Relaxed structures from a DFT study of CH3I adsorbed on Ni/Si-terminated NiSi(111)

They can include metastable forms and reference structures, such as a clean host or a free molecule. Learned potentials proposed many of the starting structures, and made any amorphous part.

A slab (CH3INi42Si48), relaxed in rev-vdW-DF2 with the first 51 atoms held:
95
Lattice="12.2077 0 0 -3.6401 9.4845 0 0 0 25" pbc="T T F"
Si 10.925 0.632 6
Si 5.643 3.794 6
Si 0.36 6.955 6
Ni 10.224 2.833 6.214
Ni 4.942 5.995 6.214
Ni -0.341 9.156 6.214
Si 5.426 0.475 6.349
Si 0.144 3.637 6.349
Si 7.069 6.798 6.349
Si 1.746 1.488 6.425
Si 8.671 4.65 6.425
Si 3.389 7.811 6.425
Ni 3.874 2.291 6.56
Ni -1.409 5.453 6.56
Ni 5.516 8.614 6.56
Si 8.455 1.331 6.774
Si 3.172 4.492 6.774
Si -2.11 7.654 6.774
Ni 6.365 2.25 7.511
Ni 1.083 5.412 7.511
Ni 8.008 8.573 7.511
Ni -0.119 1.743 7.78
Ni 6.806 4.905 7.78
Ni 1.523 8.066 7.78
Si 9.998 2.662 8.517
Si 4.716 5.824 8.517
Si -0.567 8.985 8.517
Ni 2.372 1.702 8.731
Ni 9.297 4.863 8.731
Ni 4.015 8.025 8.731
Si 6.102 0.357 8.942
Si 4.499 2.505 8.866
Si 0.82 3.518 8.942
Si -0.783 5.667 8.866
Si 7.745 6.68 8.942
Si 6.142 8.828 8.866
Ni 8.229 1.16 9.077
Ni 2.947 4.321 9.077
Ni -2.336 7.483 9.077
Si 0.603 0.2 9.291
Si 7.528 3.361 9.291
Si 2.246 6.522 9.291
Ni 10.721 1.119 10.028
Ni 5.438 4.28 10.028
Ni 0.156 7.441 10.028
Ni 4.236 0.612 10.296
Ni -1.046 3.773 10.296
Ni 5.879 6.934 10.296
Si 2.147 1.531 11.033
Si 9.072 4.692 11.033
Si 3.789 7.854 11.033
Ni 6.723 0.554 11.229
Ni 8.367 6.879 11.221
Ni 1.428 3.728 11.263
Si 8.859 1.335 11.42
Si 3.576 4.502 11.417
Si -1.705 7.679 11.405
Si 5.174 2.363 11.49
Si -0.112 5.547 11.453
Si 6.812 8.688 11.488
Ni 0.379 0.003 11.574
Ni 7.307 3.169 11.58
Ni 2.025 6.329 11.581
Si -0.311 2.217 11.78
Si 6.608 5.387 11.8
Si 1.323 8.55 11.797
Ni 4.489 6.297 12.538
Ni -0.797 9.461 12.549
Ni 9.751 3.128 12.552
Ni -1.993 5.79 12.81
Ni 3.295 2.608 12.861
Ni 4.929 8.928 12.859
Si 6.559 0.292 13.635
Si 8.207 6.612 13.621
Ni 5.722 2.521 13.721
Si 1.277 3.411 13.668
Ni 0.45 5.663 13.69
Ni 7.371 8.84 13.715
Si 0.935 0.043 13.932
Si 2.584 6.357 13.936
Si 9.496 1.223 14.034
Ni -0.509 1.856 13.971
Si 7.857 3.194 13.96
Si 4.228 4.403 14.031
Ni 6.436 5.022 13.998
Si -1.061 7.551 14.024
Ni 1.148 8.175 13.988
Si -1.104 4.083 14.142
Si 4.202 0.898 14.246
Si 5.845 7.224 14.241
I 9.78 4.439 16.674
H 0.108 5.246 17.102
H -0.015 3.456 17.366
C -0.45 4.436 17.582
H -0.592 4.602 18.653

A slab (CH3INi42Si48), relaxed in rev-vdW-DF2 with the first 51 atoms held:
95
Lattice="12.2077 0 0 -3.6401 9.4845 0 0 0 25" pbc="T T F"
Si 10.925 0.632 6
Si 5.643 3.794 6
Si 0.36 6.955 6
Ni 10.224 2.833 6.214
Ni 4.942 5.995 6.214
Ni -0.341 9.156 6.214
Si 5.426 0.475 6.349
Si 0.144 3.637 6.349
Si 7.069 6.798 6.349
Si 1.746 1.488 6.425
Si 8.671 4.65 6.425
Si 3.389 7.811 6.425
Ni 3.874 2.291 6.56
Ni -1.409 5.453 6.56
Ni 5.516 8.614 6.56
Si 8.455 1.331 6.774
Si 3.172 4.492 6.774
Si -2.11 7.654 6.774
Ni 6.365 2.25 7.511
Ni 1.083 5.412 7.511
Ni 8.008 8.573 7.511
Ni -0.119 1.743 7.78
Ni 6.806 4.905 7.78
Ni 1.523 8.066 7.78
Si 9.998 2.662 8.517
Si 4.716 5.824 8.517
Si -0.567 8.985 8.517
Ni 2.372 1.702 8.731
Ni 9.297 4.863 8.731
Ni 4.015 8.025 8.731
Si 6.102 0.357 8.942
Si 4.499 2.505 8.866
Si 0.82 3.518 8.942
Si -0.783 5.667 8.866
Si 7.745 6.68 8.942
Si 6.142 8.828 8.866
Ni 8.229 1.16 9.077
Ni 2.947 4.321 9.077
Ni -2.336 7.483 9.077
Si 0.603 0.2 9.291
Si 7.528 3.361 9.291
Si 2.246 6.522 9.291
Ni 10.721 1.119 10.028
Ni 5.438 4.28 10.028
Ni 0.156 7.441 10.028
Ni 4.236 0.612 10.296
Ni -1.046 3.773 10.296
Ni 5.879 6.934 10.296
Si 2.147 1.531 11.033
Si 9.072 4.692 11.033
Si 3.789 7.854 11.033
Ni 6.722 0.553 11.229
Ni 8.366 6.879 11.221
Ni 1.428 3.728 11.263
Si 8.859 1.335 11.42
Si 3.576 4.502 11.416
Si -1.705 7.679 11.405
Si 5.174 2.363 11.49
Si -0.112 5.547 11.454
Si 6.812 8.688 11.488
Ni 0.379 0.003 11.574
Ni 7.307 3.169 11.58
Ni 2.024 6.33 11.581
Si -0.311 2.217 11.78
Si 6.608 5.387 11.8
Si 1.323 8.55 11.797
Ni 4.488 6.297 12.538
Ni -0.798 9.461 12.549
Ni 9.751 3.128 12.552
Ni -1.994 5.79 12.81
Ni 3.295 2.609 12.861
Ni 4.929 8.928 12.859
Si 6.559 0.292 13.635
Si 8.207 6.612 13.621
Ni 5.721 2.522 13.721
Si 1.276 3.412 13.668
Ni 0.45 5.663 13.691
Ni 7.37 8.84 13.715
Si 0.935 0.043 13.932
Si 2.584 6.357 13.936
Si 9.496 1.223 14.034
Ni -0.509 1.856 13.972
Si 7.856 3.194 13.96
Si 4.227 4.403 14.031
Ni 6.436 5.022 13.998
Si -1.061 7.551 14.025
Ni 1.148 8.175 13.988
Si -1.104 4.083 14.143
Si 4.202 0.899 14.246
Si 5.845 7.224 14.242
I 9.77 4.432 16.673
H 0.1 5.223 17.126
H -0.034 3.43 17.37
C -0.464 4.41 17.593
H -0.613 4.565 18.665

A slab (CH3INi42Si48), relaxed in rev-vdW-DF2 with the first 51 atoms held:
95
Lattice="12.2077 0 0 -3.6401 9.4845 0 0 0 25" pbc="T T F"
Si 10.925 0.632 6
Si 5.643 3.794 6
Si 0.36 6.955 6
Ni 10.224 2.833 6.214
Ni 4.942 5.995 6.214
Ni -0.341 9.156 6.214
Si 5.426 0.475 6.349
Si 0.144 3.637 6.349
Si 7.069 6.798 6.349
Si 1.746 1.488 6.425
Si 8.671 4.65 6.425
Si 3.389 7.811 6.425
Ni 3.874 2.291 6.56
Ni -1.409 5.453 6.56
Ni 5.516 8.614 6.56
Si 8.455 1.331 6.774
Si 3.172 4.492 6.774
Si -2.11 7.654 6.774
Ni 6.365 2.25 7.511
Ni 1.083 5.412 7.511
Ni 8.008 8.573 7.511
Ni -0.119 1.743 7.78
Ni 6.806 4.905 7.78
Ni 1.523 8.066 7.78
Si 9.998 2.662 8.517
Si 4.716 5.824 8.517
Si -0.567 8.985 8.517
Ni 2.372 1.702 8.731
Ni 9.297 4.863 8.731
Ni 4.015 8.025 8.731
Si 6.102 0.357 8.942
Si 4.499 2.505 8.866
Si 0.82 3.518 8.942
Si -0.783 5.667 8.866
Si 7.745 6.68 8.942
Si 6.142 8.828 8.866
Ni 8.229 1.16 9.077
Ni 2.947 4.321 9.077
Ni -2.336 7.483 9.077
Si 0.603 0.2 9.291
Si 7.528 3.361 9.291
Si 2.246 6.522 9.291
Ni 10.721 1.119 10.028
Ni 5.438 4.28 10.028
Ni 0.156 7.441 10.028
Ni 4.236 0.612 10.296
Ni -1.046 3.773 10.296
Ni 5.879 6.934 10.296
Si 2.147 1.531 11.033
Si 9.072 4.692 11.033
Si 3.789 7.854 11.033
Ni 1.444 3.715 11.22
Ni 8.367 6.877 11.228
Ni 6.707 0.567 11.268
Si 8.857 1.339 11.416
Si 3.578 4.513 11.411
Si -1.704 7.658 11.421
Si 5.167 2.386 11.458
Si -0.114 5.524 11.489
Si 6.815 8.687 11.49
Ni 0.38 0.005 11.575
Ni 7.308 3.167 11.578
Ni 2.021 6.323 11.573
Si -0.316 2.223 11.794
Si 6.609 5.389 11.794
Si 1.332 8.537 11.78
Ni 9.774 3.134 12.535
Ni 4.488 6.3 12.544
Ni -0.812 9.451 12.549
Ni 3.287 2.63 12.842
Ni -1.995 5.771 12.862
Ni 4.936 8.93 12.86
Si 1.267 3.45 13.61
Si 8.203 6.617 13.634
Si 6.566 0.249 13.679
Ni 5.743 2.507 13.685
Ni 0.444 5.679 13.716
Ni 7.361 8.844 13.721
Si 0.927 0.035 13.946
Si 7.875 3.2 13.933
Si 2.579 6.362 13.931
Si 9.509 1.241 14.027
Ni -0.494 1.86 13.99
Si 4.234 4.399 14.026
Ni 6.439 5.015 13.986
Si -1.07 7.554 14.041
Ni 1.135 8.174 13.977
Si 4.206 0.916 14.127
Si -1.086 4.064 14.248
Si 5.844 7.22 14.245
H 1.176 2.676 16.746
H 2.75 3.583 16.671
I 3.231 0.934 16.791
C 2.175 2.799 17.176
H 2.161 2.928 18.261

A slab (CH3INi42Si48), relaxed in rev-vdW-DF2 with the first 51 atoms held:
95
Lattice="12.2077 0 0 -3.6401 9.4845 0 0 0 25" pbc="T T F"
Si 10.925 0.632 6
Si 5.643 3.794 6
Si 0.36 6.955 6
Ni 10.224 2.833 6.214
Ni 4.942 5.995 6.214
Ni -0.341 9.156 6.214
Si 5.426 0.475 6.349
Si 0.144 3.637 6.349
Si 7.069 6.798 6.349
Si 1.746 1.488 6.425
Si 8.671 4.65 6.425
Si 3.389 7.811 6.425
Ni 3.874 2.291 6.56
Ni -1.409 5.453 6.56
Ni 5.516 8.614 6.56
Si 8.455 1.331 6.774
Si 3.172 4.492 6.774
Si -2.11 7.654 6.774
Ni 6.365 2.25 7.511
Ni 1.083 5.412 7.511
Ni 8.008 8.573 7.511
Ni -0.119 1.743 7.78
Ni 6.806 4.905 7.78
Ni 1.523 8.066 7.78
Si 9.998 2.662 8.517
Si 4.716 5.824 8.517
Si -0.567 8.985 8.517
Ni 2.372 1.702 8.731
Ni 9.297 4.863 8.731
Ni 4.015 8.025 8.731
Si 6.102 0.357 8.942
Si 4.499 2.505 8.866
Si 0.82 3.518 8.942
Si -0.783 5.667 8.866
Si 7.745 6.68 8.942
Si 6.142 8.828 8.866
Ni 8.229 1.16 9.077
Ni 2.947 4.321 9.077
Ni -2.336 7.483 9.077
Si 0.603 0.2 9.291
Si 7.528 3.361 9.291
Si 2.246 6.522 9.291
Ni 10.721 1.119 10.028
Ni 5.438 4.28 10.028
Ni 0.156 7.441 10.028
Ni 4.236 0.612 10.296
Ni -1.046 3.773 10.296
Ni 5.879 6.934 10.296
Si 2.147 1.531 11.033
Si 9.072 4.692 11.033
Si 3.789 7.854 11.033
Ni 6.726 0.557 11.22
Ni 1.437 3.715 11.228
Ni 8.367 6.883 11.22
Si 8.86 1.351 11.411
Si 3.579 4.506 11.415
Si -1.703 7.68 11.396
Si 5.173 2.364 11.496
Si -0.106 5.535 11.472
Si 6.806 8.688 11.471
Ni -3.262 9.479 11.55
Ni 7.309 3.168 11.579
Ni 2.028 6.332 11.582
Si -0.325 2.216 11.841
Si 6.609 5.387 11.793
Si 1.33 8.552 11.796
Ni 4.489 6.305 12.539
Ni -0.789 9.465 12.53
Ni 9.755 3.142 12.592
Ni -2.006 5.815 12.821
Ni 4.921 8.932 12.844
Ni 3.288 2.615 12.858
Si 6.549 0.322 13.62
Si 1.284 3.48 13.598
Si 8.188 6.627 13.624
Ni 5.703 2.544 13.731
Ni 0.457 5.723 13.706
Ni 7.36 8.85 13.693
Si 0.929 0.039 13.879
Si 2.6 6.396 13.948
Si 9.467 1.219 13.992
Si 7.829 3.217 13.958
Si 4.207 4.424 14.035
Ni 6.421 5.044 13.986
Si -1.057 7.586 14.025
Ni 1.154 8.208 13.994
Ni -0.506 1.912 14.097
Si -1.09 4.177 14.152
Si 4.182 0.921 14.264
Si 5.828 7.245 14.251
H 2.201 2.6 16.721
H 1.205 4.117 16.705
I -0.41 1.968 16.856
C 1.375 3.148 17.186
H 1.496 3.241 18.268
